Relaxed surfaces of Cs2SnCl4 (I4/mmm)

Miller indices refer to the conventional cell with roughly a = 5.6 Å, c = 17.5 Å. A slab's termination, or an adsorbate's site, needn't be the most stable one. Unless it was free, the lattice is the bulk crystal's, which may come from another functional.

A (110) slab (16 Cl, 8 Cs and 4 Sn atoms), relaxed in r2SCAN+rVV10 with the first 12 atoms held:
28
Lattice="7.7645 0 0 -3.8822 8.5962 0 0 0 31.9089" pbc="T T F"
Sn 3.882 0 14.013
Cs 0 2.41 14.013
Cl 3.882 2.807 14.013
Cl 0 5.789 14.013
Cs 3.882 6.186 14.013
Cl 1.941 0 15.954
Cl 5.823 0 15.954
Sn 0 0 17.896
Cs 3.882 2.41 17.896
Cl 0 2.807 17.896
Cl 3.882 5.789 17.896
Cs 0 6.186 17.896
Cl 5.283 0 8.628
Sn 7.497 0 9.905
Cs 3.822 2.5 10.487
Cl -0.29 2.734 10.47
Cl 3.593 5.862 10.47
Cs -0.06 6.096 10.487
Cl 1.926 0 12.125
Cl 6.031 0 12.054
Cl 5.808 0 19.784
Cl 2.149 0 19.855
Cs -0.06 2.5 21.422
Cl 3.593 2.734 21.439
Cl -0.29 5.862 21.439
Cs 3.822 6.096 21.422
Sn 3.615 0 22.003
Cl 1.401 0 23.281

A (110) slab (16 Cl, 8 Cs and 4 Sn atoms), relaxed in r2SCAN+rVV10 with the first 14 atoms held:
28
Lattice="7.7645 0 0 -3.8822 8.5962 0 0 0 29.9678" pbc="T T F"
Cl 1.941 0 12.072
Cl 5.823 0 12.072
Sn 3.882 0 14.013
Cs 0 2.41 14.013
Cl 3.882 2.807 14.013
Cl 0 5.789 14.013
Cs 3.882 6.186 14.013
Cl 1.941 0 15.954
Cl 5.823 0 15.954
Sn 0 0 17.896
Cs 3.882 2.41 17.896
Cl 0 2.807 17.896
Cl 3.882 5.789 17.896
Cs 0 6.186 17.896
Cl 1.938 0 8.331
Cl 5.827 0 8.331
Sn 0 0 9.917
Cs 3.882 2.396 10.087
Cs 0 6.201 10.087
Cl 0 2.734 10.466
Cl 3.882 5.862 10.466
Cl 2.104 0 20.137
Cl 5.66 0 20.137
Cs 0 2.549 21.28
Cs 3.882 6.047 21.28
Cl 3.882 2.731 21.575
Cl 0 5.865 21.575
Sn 3.882 0 22.045

A (100) slab (16 Cl, 8 Cs and 4 Sn atoms), relaxed in r2SCAN+rVV10:
28
Lattice="5.4903 0 0 0 17.1924 0 0 0 24.6155" pbc="T T F"
Cl 2.745 8.596 8.123
Sn 0 0 8.277
Cl 2.745 0 8.482
Cs 0 6.037 8.562
Cs 0 11.156 8.562
Cl 0 2.746 8.785
Cl 0 14.446 8.785
Cl 2.745 5.793 10.77
Sn 2.745 8.596 10.783
Cl 2.745 11.399 10.77
Cl 0 0 10.864
Cl 0 8.596 10.876
Cs 2.745 2.377 10.992
Cs 2.745 14.816 10.992
Cs 0 6.22 13.624
Cs 0 10.973 13.624
Cl 2.745 0 13.739
Sn 0 0 13.833
Cl 0 2.803 13.846
Cl 2.745 8.596 13.751
Cl 0 14.389 13.846
Cl 2.745 5.85 15.831
Cl 2.745 11.342 15.831
Cs 2.745 2.56 16.054
Cl 0 8.596 16.134
Cs 2.745 14.633 16.054
Sn 2.745 8.596 16.338
Cl 0 0 16.492

A (210) slab (36 Cl, 18 Cs and 9 Sn atoms), relaxed in r2SCAN+rVV10:
63
Lattice="12.2767 0 0 0 17.1924 0 0 0 26.2014" pbc="T T F"
Sn 0.26 0 8.187
Cl 5.55 0 8.477
Cl 6.4 8.596 8.496
Cl 0.391 2.699 8.685
Cl 0.391 14.493 8.685
Cs 0.32 5.993 8.801
Cs 0.32 11.2 8.801
Sn 3.953 8.596 9.133
Cl 10.269 0 9.178
Cl 10.114 8.596 9.464
Cl 3.755 5.868 9.68
Cl 3.755 11.324 9.68
Cs 3.787 2.541 9.838
Cs 3.787 14.651 9.838
Sn 7.26 0 10.466
Cl 1.358 0 10.557
Cl 1.316 8.596 10.743
Cs 7.308 6.18 10.843
Cs 7.308 11.012 10.843
Cl 7.144 2.777 10.94
Cl 7.144 14.416 10.94
Cl 4.74 8.596 11.566
Cs 10.849 2.342 11.806
Sn 11.104 8.596 11.846
Cs 10.849 14.85 11.806
Cl 11.047 5.77 11.863
Cl 11.047 11.423 11.863
Cl 5.054 0 12.045
Sn 2.455 0 13.101
Cl 8.594 0 13.101
Cl 2.455 2.779 13.101
Cs 2.455 6.22 13.101
Cl 8.594 8.596 13.101
Cs 2.455 10.972 13.101
Cl 2.455 14.413 13.101
Cl 12.134 0 14.156
Cl 6.14 5.77 14.338
Cl 6.14 11.423 14.338
Cs 6.339 2.342 14.395
Sn 6.083 8.596 14.356
Cs 6.339 14.85 14.395
Cl 0.171 8.596 14.635
Cl 10.043 2.777 15.261
Cl 10.043 14.416 15.261
Cs 9.879 6.18 15.358
Cs 9.879 11.012 15.358
Cl 3.595 8.596 15.458
Cl 3.552 0 15.645
Sn 9.927 0 15.736
Cs 1.124 2.541 16.363
Cs 1.124 14.651 16.363
Cl 1.156 5.868 16.521
Cl 1.156 11.324 16.521
Cl 7.073 8.596 16.738
Cl 6.919 0 17.023
Sn 0.958 8.596 17.069
Cs 4.59 5.993 17.401
Cs 4.59 11.2 17.401
Cl 4.52 2.699 17.516
Cl 4.52 14.493 17.516
Cl 11.638 0 17.724
Cl 10.788 8.596 17.705
Sn 4.65 0 18.014

A (001) slab (8 Cl, 4 Cs and 2 Sn atoms), relaxed in r2SCAN+rVV10:
14
Lattice="5.4903 0 0 0 5.4903 0 0 0 30.5904" pbc="T T F"
Cl 0 0 8.195
Cs 2.745 2.745 8.602
Sn 0 0 10.948
Cl 2.745 0 10.945
Cl 0 2.745 10.945
Cs 2.745 2.745 13.419
Cl 0 0 13.803
Cl 2.745 2.745 16.787
Cs 0 0 17.172
Cl 2.745 0 19.646
Cl 0 2.745 19.646
Sn 2.745 2.745 19.642
Cs 0 0 21.989
Cl 2.745 2.745 22.395

A (112) slab (16 Cl, 8 Cs and 4 Sn atoms), relaxed in r2SCAN+rVV10 with the first 10 atoms held:
28
Lattice="7.7645 0 0 0 9.4322 0 0 0 30.5326" pbc="T T F"
Cs 0 5.638 12.505
Sn 3.882 7.834 13.497
Cs 0 0.599 14.489
Cl 3.882 0.96 14.653
Cl 1.941 7.035 15.266
Cl 5.823 7.035 15.266
Cl 0 3.678 15.88
Cs 3.882 4.04 16.043
Sn 0 6.236 17.035
Cs 3.882 8.433 18.027
Cl 5.244 0.569 8.589
Cl 7.482 6.919 9.114
Cs 3.927 6.957 9.315
Sn 7.502 0.079 9.736
Cs 3.874 2.061 11.362
Cl 7.451 2.405 11.479
Cl 1.946 8.587 11.735
Cl 6.037 8.641 11.723
Cl 3.799 5.26 12.399
Cl 7.681 8.81 18.134
Cl 2.155 5.43 18.81
Cl 5.829 5.484 18.798
Cl 3.569 2.234 19.054
Cs 7.756 2.578 19.171
Sn 3.619 4.56 20.796
Cs 0.045 7.114 21.217
Cl 3.6 7.151 21.418
Cl 1.362 4.069 21.944

A (211) slab (40 Cl, 20 Cs and 10 Sn atoms), relaxed in r2SCAN+rVV10 with the first 24 atoms held:
70
Lattice="12.2169 0 0 5.0545 17.4518 0 0 0 28.5334" pbc="T T F"
Cl 6.91 3.525 12.233
Cl 15.546 12.251 12.233
Cs 9.287 1.172 12.711
Cs 5.706 9.898 12.711
Cl 3.084 3.857 13.051
Cl 11.72 12.583 13.051
Cs 9.098 6.541 13.392
Cs 5.517 15.267 13.392
Cl 11.475 4.188 13.87
Cl 7.894 12.914 13.87
Sn 1.234 2.234 14.267
Cl 5.552 6.597 14.267
Sn 9.869 10.959 14.267
Cl 14.187 15.322 14.267
Cl 3.209 0.279 14.664
Cl 11.845 9.005 14.664
Cs 2.005 6.652 15.141
Cs 10.641 15.378 15.141
Cl 11.6 0.61 15.482
Cl 8.019 9.336 15.482
Cs 5.397 3.295 15.823
Cs 14.033 12.021 15.823
Cl 7.774 0.942 16.3
Cl 4.193 9.668 16.3
Cl 1.893 1.874 8.565
Cs 7.882 4.398 9.106
Cs 4.399 13.294 9.165
Sn 12.275 0.314 9.279
Sn 8.665 8.959 9.34
Cl 12.932 12.864 9.402
Cl 10.478 2.333 9.548
Cl 4.336 4.244 9.475
Cl 6.954 11.063 9.571
Cl 10.309 6.821 9.987
Cl 6.929 15.697 10.11
Cs 12.974 4.569 10.445
Cl 6.861 7.534 10.36
Cs 9.448 13.441 10.555
Cl 15.395 16.014 10.752
Cs 4.097 1.064 11.107
Cs 12.989 9.923 11.276
Cl 9.439 9.81 11.629
Sn 4.848 5.484 11.715
Cl 2.737 7.25 11.712
Sn 13.518 14.309 11.703
Cl 11.458 16.147 11.711
Cl 0.596 1.092 11.84
Cl 10.507 12.101 16.694
Cl 8.366 5.943 16.821
Sn 6.255 7.709 16.818
Cl 4.699 14.498 16.822
Sn 14.856 16.336 16.83
Cl 1.664 3.383 16.905
Cs 10.331 3.27 17.257
Cs 7.006 12.129 17.426
Cl 12.979 14.631 17.781
Cs 6.709 17.204 17.978
Cs 10.346 8.624 18.089
Cl 4.242 5.659 18.174
Cl 9.228 14.948 18.423
Cl 13.011 6.373 18.546
Cl 4.149 2.131 18.962
Cl 12.842 10.86 18.986
Cl 10.388 0.329 19.132
Cl 6.767 8.949 19.059
Sn 2.438 4.234 19.193
Sn 11.045 12.879 19.254
Cs 3.221 8.795 19.427
Cs 11.758 17.351 19.368
Cl 9.21 11.319 19.968

A (116) slab (20 Cl, 10 Cs and 5 Sn atoms), relaxed in r2SCAN+rVV10:
35
Lattice="7.7645 0 0 0 14.4755 0 0 0 30.1189" pbc="T T F"
Cl 0.197 8.219 8.48
Cs 3.731 8.203 8.711
Cl 2.447 11.246 9.502
Sn 0.164 10.293 10.245
Cl 3.873 5.317 10.69
Cs 7.689 5.572 10.915
Cl 5.763 8.539 11.578
Cl 1.557 8.608 11.608
Cs 3.772 11.237 12.683
Cl 0.099 2.411 12.765
Sn 3.853 7.099 12.769
Cl 0.18 11.522 12.835
Cs 3.794 2.522 13.087
Cl 5.649 5.59 13.891
Cl 1.871 5.485 14.013
Cs 7.692 8.531 14.838
Cl 4.009 13.754 14.913
Sn 7.737 3.963 15.059
Cl 4.009 8.647 15.206
Cs 7.692 13.869 15.281
Cl 1.871 2.44 16.105
Cl 5.649 2.335 16.228
Cs 3.794 5.403 17.032
Cl 0.18 10.878 17.284
Sn 3.853 0.826 17.35
Cl 0.099 5.514 17.354
Cs 3.772 11.163 17.436
Cl 1.557 13.793 18.511
Cl 5.763 13.862 18.541
Cs 7.689 2.353 19.204
Cl 3.873 2.608 19.429
Sn 0.164 12.108 19.874
Cl 2.447 11.155 20.617
Cs 3.731 14.197 21.408
Cl 0.197 14.182 21.639

A (101) slab (24 Cl, 12 Cs and 6 Sn atoms), relaxed in r2SCAN+rVV10 with the first 18 atoms held:
42
Lattice="9.4322 0 0 3.1958 10.5053 0 0 0 32.0703" pbc="T T F"
Cs 5.638 4.024 13.42
Cs 7.235 9.276 13.42
Cl 7.035 0.729 14.153
Cl 8.633 5.982 14.153
Cs 10.031 2.687 14.887
Cs 11.629 7.94 14.887
Cl 3.678 1.75 15.914
Cl 5.276 7.003 15.914
Sn 6.236 0.972 16.768
Cl 7.035 3.599 16.768
Sn 7.834 6.225 16.768
Cl 8.633 8.851 16.768
Cl 8.795 0.194 17.622
Cl 10.393 5.447 17.622
Cs 4.04 4.51 18.65
Cs 5.638 9.762 18.65
Cl 5.437 1.215 19.383
Cl 7.035 6.468 19.383
Cs 9.04 9.076 8.666
Cl 8.982 0.096 8.914
Cl 10.565 5.938 8.881
Cs 1.97 2.422 10.029
Cs 3.81 7.58 10.264
Cl 7.058 7.075 10.618
Cl 4.956 1.116 10.837
Sn 9.432 5.793 11.35
Sn 7.826 0.524 11.455
Cl 8.454 3.013 11.655
Cl 10.249 8.221 11.793
Cl 2.537 5.015 12.39
Cl 4.043 10.374 12.48
Cs 8.645 3.03 19.91
Cs 10.323 8.36 19.902
Cl 2.384 2.265 20.721
Cl 3.959 7.189 20.888
Cl 7.396 9.246 21.574
Cl 5.812 4.008 21.697
Sn 6.552 6.595 21.94
Sn 4.986 1.237 21.966
Cl 9.109 5.818 22.083
Cl 7.421 0.541 22.154
Cs 2.679 4.759 22.921

A (103) slab (32 Cl, 16 Cs and 8 Sn atoms), relaxed in r2SCAN+rVV10 with the first 22 atoms held:
56
Lattice="10.9806 0 0 -2.7452 11.9045 0 0 0 32.3188" pbc="T T F"
Cs 0 7.948 13.862
Cs 5.49 7.948 13.862
Cl 0 4.308 14.177
Sn 2.745 4.308 14.177
Cl 5.49 4.308 14.177
Sn 8.235 4.308 14.177
Cs 0 0.669 14.492
Cs 5.49 0.669 14.492
Cl 2.745 6.335 16.119
Cl 8.235 6.335 16.119
Cl 2.745 2.409 16.159
Cl 8.235 2.409 16.159
Cl 0 10.388 16.2
Cl 5.49 10.388 16.2
Cs 0 4.15 17.827
Cs 5.49 4.15 17.827
Cl 0 0.51 18.142
Sn 2.745 0.51 18.142
Cl 5.49 0.51 18.142
Sn 8.235 0.51 18.142
Cs 2.745 8.775 18.456
Cs 8.235 8.775 18.456
Cl 8.133 5.688 8.755
Cl 2.587 10.541 8.808
Cl -0.1 1.268 9.259
Sn 8.147 7.9 9.995
Sn 2.654 8.285 10.015
Cs 5.666 11.37 10.321
Cl 5.547 7.811 10.37
Cl 0.062 7.93 10.375
Cs -0.379 11.401 10.359
Cs -0.149 4.225 10.598
Cs 5.575 4.261 10.707
Cl 2.754 6.004 12.051
Cl 8.271 6.398 12.098
Cl 2.76 9.674 12.193
Cl 2.975 2.144 12.387
Cl 8.061 2.166 12.393
Cl 8.147 9.933 12.394
Cl 2.92 2.652 19.926
Cl 8.006 2.674 19.932
Cl 0.089 6.79 19.925
Cl 5.476 7.049 20.126
Cl -0.036 10.325 20.221
Cl 5.481 10.719 20.267
Cs 5.406 0.558 21.611
Cs 0.149 0.593 21.721
Cl 8.173 8.793 21.944
Cl 2.688 8.912 21.948
Cs 8.614 5.322 21.959
Cs 2.57 5.353 21.998
Sn 5.582 8.438 22.304
Sn 0.088 8.823 22.324
Cl 0.1 3.551 23.06
Cl 5.648 6.182 23.511
Cl 0.103 11.035 23.564
